Relaxed crystal structures

GeSbSe3 (R-3), relaxed in rev-vdW-DF2:
{"group": "R-3", "cell": {"a": 6.823, "c": 19.969}, "sites": [["Sb", "6c", 0, 0, 0.3333], ["Ge", "6c", 0, 0, 0.0602], ["Se", "18f", 0.3388, 0.0008, 0.0941]]}

SbSiSe3 (R-3), relaxed in rev-vdW-DF2:
{"group": "R-3", "cell": {"a": 6.736, "c": 20.178}, "sites": [["Sb", "6c", 0, 0, 0.3334], ["Si", "6c", 0, 0, 0.0569], ["Se", "18f", 0.3268, -0.0004, 0.0922]]}

YGe2SbSe6 (R3), relaxed in rev-vdW-DF2:
{"group": "R3", "cell": {"a": 6.84, "c": 20.139}, "sites": [["Sb", "3a", 0, 0, 0.3353], ["Y", "3a", 0, 0, 0.6667], ["Ge", "3a", 0, 0, 0.0613], ["Ge", "3a", 0, 0, 0.9425], ["Se", "9b", 0.3427, 0.0081, 0.0928], ["Se", "9b", 0.6648, 0.0045, 0.9097]]}

InSbSi2Se6 (R3), relaxed in rev-vdW-DF2:
{"group": "R3", "cell": {"a": 6.636, "c": 20.233}, "sites": [["Sb", "3a", 0, 0, 0.3353], ["In", "3a", 0, 0, 0.6697], ["Si", "3a", 0, 0, 0.0591], ["Si", "3a", 0, 0, 0.9454], ["Se", "9b", 0.3372, 0.0108, 0.0932], ["Se", "9b", 0.6743, 0.013, 0.9117]]}

SbSiSeS2 (P-1), relaxed in rev-vdW-DF2:
{"group": "P-1", "cell": {"a": 7.585, "b": 7.625, "c": 7.552, "alpha": 50.89, "beta": 51.32, "gamma": 51.05}, "sites": [["Sb", "2i", 0.333, 0.3329, 0.3337], ["Si", "2i", 0.0472, 0.0667, 0.0595], ["Se", "2i", 0.4221, 0.764, 0.099], ["S", "2i", 0.0809, 0.4116, 0.7731], ["S", "2i", 0.7673, 0.0936, 0.4076]]}

InSbSe3 (R3m), relaxed in rev-vdW-DF2:
{"group": "R3m", "cell": {"a": 4.136, "c": 29.121}, "sites": [["Se", "3a", 0, 0, 0], ["Sb", "3a", 0, 0, 0.7196], ["Se", "3a", 0, 0, 0.4459], ["In", "3a", 0, 0, 0.5339], ["Se", "3a", 0, 0, 0.2415]]}

BiSbSi2Se6 (R3), relaxed in rev-vdW-DF2:
{"group": "R3", "cell": {"a": 6.784, "c": 20.256}, "sites": [["Sb", "3a", 0, 0, 0.3334], ["Bi", "3a", 0, 0, 0.667], ["Si", "3a", 0, 0, 0.0571], ["Si", "3a", 0, 0, 0.9435], ["Se", "9b", 0.3201, -0.0081, 0.0927], ["Se", "9b", 0.6732, -0.0059, 0.9077]]}

YSbSi2Se6 (R3), relaxed in rev-vdW-DF2:
{"group": "R3", "cell": {"a": 6.751, "c": 20.204}, "sites": [["Sb", "3a", 0, 0, 0.3353], ["Y", "3a", 0, 0, 0.6695], ["Si", "3a", 0, 0, 0.0593], ["Si", "3a", 0, 0, 0.9462], ["Se", "9b", 0.3299, 0.0053, 0.093], ["Se", "9b", 0.6775, 0.0081, 0.9119]]}

LaGe2SbSe6 (R3), relaxed in rev-vdW-DF2:
{"group": "R3", "cell": {"a": 6.97, "c": 20.3}, "sites": [["Sb", "3a", 0, 0, 0.3343], ["La", "3a", 0, 0, 0.6689], ["Ge", "3a", 0, 0, 0.0617], ["Ge", "3a", 0, 0, 0.9433], ["Se", "9b", 0.3246, -0.0137, 0.0945], ["Se", "9b", 0.6654, -0.0093, 0.9091]]}

BiSbSi2Se6 (R3), relaxed in optB88-vdW:
{"group": "R3", "cell": {"a": 6.824, "c": 20.401}, "sites": [["Sb", "3a", 0, 0, 0.3334], ["Bi", "3a", 0, 0, 0.6671], ["Si", "3a", 0, 0, 0.0569], ["Si", "3a", 0, 0, 0.9438], ["Se", "9b", 0.3191, -0.0081, 0.0923], ["Se", "9b", 0.6745, -0.0052, 0.9082]]}
